Relaxed structures: P63mc GaN(0001)B on R3m MoS2(0001)

4 cells of GaN(0001)B on 4 of MoS2(0001), with [11-20] along [1-210]; the film is strained by −0.1% and −0.1% in the plane and +0.1% along its normal. The learned potential PET-MAD placed the film on the substrate, for up to three pairs of terminations. DFT then relaxed up to 6 Å on each side of the interface, with the rest of the substrate held and the rest of the film rigid, and the same atoms of each slab alone.

The interface (36 Ga, 16 Mo, 36 N and 32 S atoms), relaxed in r2SCAN+rVV10:
120
Lattice="6.3551 0 0 -3.1776 5.5037 0 0 0 60.48" pbc="T T F"
S 1.587 0.926 7.287
S 4.764 0.926 7.287
S -0.002 3.678 7.287
S 3.175 3.678 7.287
Mo -0.002 0.008 8.842
Mo 3.175 0.008 8.842
Mo -1.591 2.76 8.842
Mo 1.586 2.76 8.842
S 1.587 0.927 10.395
S 4.764 0.927 10.395
S -0.002 3.679 10.395
S 3.176 3.679 10.395
S 0 0 13.43
S 3.178 0 13.43
S -1.589 2.752 13.43
S 1.589 2.752 13.43
Mo 0 1.835 14.985
Mo 3.178 1.835 14.985
Mo -1.589 4.586 14.985
Mo 1.589 4.586 14.985
S 0 0 16.54
S 3.178 0 16.54
S -1.589 2.752 16.54
S 1.589 2.752 16.54
S 0 1.835 19.633
S 3.178 1.835 19.633
S -1.589 4.586 19.633
S 1.589 4.586 19.633
Mo 1.589 0.917 21.187
Mo 4.766 0.917 21.187
Mo 0 3.669 21.187
Mo 3.178 3.669 21.187
S 0 1.835 22.742
S 3.178 1.835 22.742
S -1.589 4.586 22.742
S 1.589 4.586 22.742
S 1.58 2.747 25.797
S 4.758 2.749 25.776
S -0.01 5.498 25.776
S 3.17 5.498 25.777
Mo -0.035 1.815 27.333
Mo 3.196 1.814 27.334
Mo -1.597 4.581 27.339
Mo 1.58 4.611 27.334
S 1.58 2.746 28.815
S 4.758 2.746 28.907
S -0.008 5.499 28.907
S 3.167 5.499 28.907
Ga 1.569 2.733 31.143
N 1.569 1.02 32.103
N 0.086 3.588 32.103
N 3.052 3.588 32.103
N 4.746 0.898 32.18
Ga -1.609 4.567 32.468
Ga -0.115 1.76 32.866
Ga 3.252 1.76 32.866
Ga 1.569 4.676 32.866
N -1.609 4.567 34.571
N -0.022 1.814 34.792
N 3.159 1.814 34.792
N 1.568 4.569 34.792
Ga 1.569 0.872 35.351
Ga 4.746 0.897 35.404
Ga -0.042 3.662 35.351
Ga 3.179 3.662 35.35
N 1.569 0.897 37.319
N 4.746 0.897 37.319
N -0.02 3.649 37.319
N 3.158 3.649 37.319
Ga -0.02 1.815 37.962
Ga 3.157 1.815 37.962
Ga -1.609 4.567 37.962
Ga 1.569 4.567 37.962
N -0.02 1.815 39.913
N 3.158 1.815 39.913
N -1.609 4.567 39.913
N 1.569 4.567 39.913
Ga 1.569 0.897 40.556
Ga 4.747 0.897 40.556
Ga -0.02 3.649 40.556
Ga 3.158 3.649 40.556
N 1.569 0.897 42.509
N 4.746 0.897 42.509
N -0.02 3.649 42.509
N 3.158 3.649 42.509
Ga -0.02 1.815 43.152
Ga 3.157 1.815 43.152
Ga -1.609 4.567 43.152
Ga 1.569 4.567 43.152
N -0.02 1.815 45.104
N 3.158 1.815 45.104
N -1.609 4.567 45.104
N 1.569 4.567 45.104
Ga 1.569 0.897 45.746
Ga 4.747 0.897 45.746
Ga -0.02 3.649 45.746
Ga 3.158 3.649 45.746
N 1.569 0.897 47.699
N 4.746 0.897 47.699
N -0.02 3.649 47.699
N 3.158 3.649 47.699
Ga -0.02 1.815 48.342
Ga 3.157 1.815 48.342
Ga -1.609 4.567 48.342
Ga 1.569 4.567 48.342
N -0.013 1.815 50.294
N 3.155 1.816 50.294
N -1.607 4.564 50.271
N 1.571 4.56 50.295
Ga 4.748 0.896 50.843
Ga 1.571 0.86 50.965
Ga -0.049 3.666 50.965
Ga 3.191 3.667 50.966
N 1.572 0.885 52.897
N 4.748 0.895 52.916
N -0.028 3.65 52.898
N 3.166 3.652 52.898
Ga 0.029 1.839 53.195
Ga 3.111 1.842 53.194
Ga 1.568 4.509 53.195

The strained slab of P63mc GaN(0001)B alone (36 Ga and 36 N atoms), relaxed in r2SCAN+rVV10:
72
Lattice="6.3551 0 0 -3.1776 5.5037 0 0 0 35.84" pbc="T T F"
Ga 1.567 2.731 6.886
N 1.567 1.016 7.842
N 0.083 3.587 7.842
N 3.052 3.588 7.843
N 4.745 0.896 7.933
Ga -1.61 4.565 8.202
Ga -0.122 1.755 8.607
Ga 3.256 1.755 8.607
Ga 1.567 4.681 8.607
N -1.611 4.564 10.308
N -0.02 1.814 10.53
N 3.154 1.814 10.53
N 1.567 4.562 10.53
Ga 1.567 0.871 11.095
Ga 4.744 0.895 11.142
Ga -0.042 3.659 11.095
Ga 3.176 3.659 11.095
N 1.566 0.895 13.058
N 4.744 0.895 13.058
N -0.023 3.647 13.058
N 3.155 3.647 13.058
Ga -0.023 1.812 13.7
Ga 3.155 1.812 13.7
Ga -1.612 4.564 13.7
Ga 1.566 4.564 13.7
N -0.023 1.812 15.652
N 3.155 1.812 15.652
N -1.611 4.564 15.652
N 1.566 4.564 15.652
Ga 1.566 0.895 16.295
Ga 4.744 0.895 16.295
Ga -0.023 3.647 16.295
Ga 3.155 3.647 16.295
N 1.566 0.895 18.248
N 4.744 0.895 18.248
N -0.023 3.647 18.248
N 3.155 3.647 18.248
Ga -0.023 1.812 18.891
Ga 3.155 1.812 18.891
Ga -1.612 4.564 18.891
Ga 1.566 4.564 18.891
N -0.023 1.812 20.842
N 3.155 1.812 20.842
N -1.611 4.564 20.842
N 1.566 4.564 20.842
Ga 1.566 0.895 21.485
Ga 4.744 0.895 21.485
Ga -0.023 3.647 21.485
Ga 3.155 3.647 21.485
N 1.566 0.895 23.438
N 4.744 0.895 23.438
N -0.023 3.647 23.438
N 3.155 3.647 23.438
Ga -0.023 1.812 24.081
Ga 3.155 1.812 24.081
Ga -1.612 4.564 24.081
Ga 1.566 4.564 24.081
N -0.016 1.812 26.033
N 3.153 1.813 26.033
N -1.61 4.562 26.01
N 1.568 4.557 26.033
Ga 4.745 0.894 26.582
Ga 1.569 0.858 26.703
Ga -0.052 3.663 26.704
Ga 3.188 3.664 26.705
N 1.569 0.882 28.636
N -0.03 3.648 28.637
N 3.163 3.65 28.637
N 4.745 0.893 28.655
Ga 0.027 1.837 28.934
Ga 3.108 1.839 28.933
Ga 1.565 4.507 28.933

The interface (36 Ga, 16 Mo, 36 N and 32 S atoms), relaxed in r2SCAN+rVV10:
120
Lattice="6.3551 0 0 -3.1776 5.5037 0 0 0 60.48" pbc="T T F"
S 1.587 0.926 6.772
S 4.764 0.926 6.772
S -0.002 3.678 6.772
S 3.175 3.678 6.772
Mo -0.002 0.008 8.326
Mo 3.175 0.008 8.326
Mo -1.591 2.76 8.326
Mo 1.586 2.76 8.326
S 1.587 0.927 9.88
S 4.764 0.927 9.88
S -0.002 3.679 9.88
S 3.176 3.679 9.88
S 0 0 12.915
S 3.178 0 12.915
S -1.589 2.752 12.915
S 1.589 2.752 12.915
Mo 0 1.835 14.47
Mo 3.178 1.835 14.47
Mo -1.589 4.586 14.47
Mo 1.589 4.586 14.47
S 0 0 16.025
S 3.178 0 16.025
S -1.589 2.752 16.025
S 1.589 2.752 16.025
S 0 1.835 19.118
S 3.178 1.835 19.118
S -1.589 4.586 19.118
S 1.589 4.586 19.118
Mo 1.589 0.917 20.672
Mo 4.766 0.917 20.672
Mo 0 3.669 20.672
Mo 3.178 3.669 20.672
S 0 1.835 22.227
S 3.178 1.835 22.227
S -1.589 4.586 22.227
S 1.589 4.586 22.227
S 1.581 0.9 25.239
S 4.745 0.9 25.24
S -0.015 3.663 25.24
S 3.163 3.656 25.228
Mo 1.575 2.739 26.78
Mo 4.75 2.74 26.78
Mo -0.015 5.49 26.804
Mo 3.163 5.488 26.78
S 1.562 0.91 28.338
S 4.763 0.91 28.339
S -0.015 3.643 28.338
S 3.162 3.655 28.328
N 3.141 1.788 31.017
N -1.6 4.585 31.018
N 1.528 4.584 31.019
Ga 1.736 2.841 31.607
Ga 4.547 2.841 31.606
Ga 3.141 5.276 31.607
Ga -0.036 5.487 31.557
N 1.539 2.729 33.553
N 4.74 2.729 33.554
N -0.038 5.487 33.58
N 3.14 5.501 33.553
Ga -0.038 1.819 34.184
Ga 3.14 1.796 34.177
Ga -1.607 4.581 34.177
Ga 1.532 4.581 34.177
N -0.038 1.818 36.136
N 3.14 1.818 36.136
N -1.627 4.57 36.136
N 1.551 4.57 36.136
Ga 1.551 2.735 36.779
Ga 4.728 2.735 36.779
Ga -0.038 5.487 36.779
Ga 3.14 5.487 36.779
N 1.551 2.736 38.731
N 4.729 2.736 38.731
N -0.038 5.487 38.731
N 3.14 5.487 38.731
Ga -0.038 1.819 39.374
Ga 3.14 1.819 39.374
Ga -1.626 4.57 39.374
Ga 1.551 4.57 39.374
N -0.038 1.818 41.326
N 3.14 1.818 41.326
N -1.627 4.57 41.326
N 1.551 4.57 41.326
Ga 1.551 2.735 41.969
Ga 4.728 2.735 41.969
Ga -0.038 5.487 41.969
Ga 3.14 5.487 41.969
N 1.551 2.736 43.922
N 4.729 2.736 43.922
N -0.038 5.487 43.922
N 3.14 5.487 43.922
Ga -0.038 1.819 44.564
Ga 3.14 1.819 44.564
Ga -1.626 4.57 44.564
Ga 1.551 4.57 44.564
N -0.038 1.818 46.516
N 3.14 1.818 46.516
N -1.627 4.57 46.516
N 1.551 4.57 46.516
Ga 1.551 2.735 47.159
Ga 4.728 2.735 47.159
Ga -0.038 5.487 47.159
Ga 3.14 5.487 47.159
N 0.003 0.005 49.1
N 3.099 0.005 49.1
N 1.551 2.687 49.1
N 4.728 2.734 49.228
Ga 1.551 4.569 49.529
Ga -0.012 1.802 49.811
Ga 3.113 1.802 49.811
Ga -1.626 4.599 49.812
N 1.552 4.566 51.337
N -0.002 1.793 51.914
N 3.102 1.793 51.915
N -1.627 4.61 51.915
Ga 4.728 2.732 52.116
Ga 1.55 2.957 52.443
Ga 0.157 5.371 52.447
Ga 2.945 5.372 52.443
N 1.546 4.563 53.751

The strained slab of P63mc GaN(0001)B alone (36 Ga and 36 N atoms), relaxed in r2SCAN+rVV10:
72
Lattice="6.3551 0 0 -3.1776 5.5037 0 0 0 35.84" pbc="T T F"
N 3.133 1.786 6.581
N -1.605 4.588 6.581
N 1.515 4.588 6.581
Ga 1.744 2.852 7.143
Ga 4.522 2.852 7.144
Ga 3.133 5.259 7.143
Ga -0.044 5.489 7.098
N 6.311 0.002 9.094
N 1.529 2.727 9.094
N 4.738 2.727 9.094
N -0.044 5.488 9.132
Ga -0.044 1.819 9.725
Ga 3.133 1.796 9.713
Ga -1.613 4.582 9.713
Ga 1.525 4.582 9.713
N -0.044 1.819 11.676
N 3.133 1.819 11.676
N -1.633 4.571 11.676
N 1.545 4.571 11.676
Ga 1.545 2.736 12.319
Ga 4.722 2.736 12.319
Ga -0.044 5.488 12.319
Ga 3.133 5.488 12.319
N 1.545 2.736 14.272
N 4.722 2.736 14.272
N -0.044 5.488 14.272
N 3.133 5.488 14.272
Ga -0.044 1.819 14.914
Ga 3.134 1.819 14.914
Ga -1.633 4.571 14.914
Ga 1.545 4.571 14.914
N -0.044 1.819 16.866
N 3.133 1.819 16.866
N -1.633 4.571 16.866
N 1.545 4.571 16.866
Ga 1.545 2.736 17.509
Ga 4.722 2.736 17.509
Ga -0.044 5.488 17.509
Ga 3.133 5.488 17.509
N 1.545 2.736 19.462
N 4.722 2.736 19.462
N -0.044 5.488 19.462
N 3.133 5.488 19.462
Ga -0.044 1.819 20.105
Ga 3.134 1.819 20.105
Ga -1.633 4.571 20.105
Ga 1.545 4.571 20.105
N -0.044 1.819 22.056
N 3.133 1.819 22.056
N -1.633 4.571 22.056
N 1.545 4.571 22.056
Ga 1.545 2.736 22.699
Ga 4.722 2.736 22.699
Ga -0.044 5.488 22.699
Ga 3.133 5.488 22.699
N -0.003 0.006 24.64
N 3.092 0.006 24.64
N 1.545 2.687 24.64
N 4.721 2.735 24.768
Ga 1.545 4.569 25.069
Ga -0.018 1.803 25.351
Ga 3.107 1.802 25.351
Ga -1.633 4.6 25.352
N 1.546 4.566 26.877
N -0.008 1.793 27.454
N 3.095 1.793 27.455
N -1.634 4.61 27.455
Ga 4.721 2.732 27.657
Ga 1.544 2.957 27.983
Ga 0.151 5.371 27.987
Ga 2.938 5.372 27.983
N 1.54 4.563 29.291
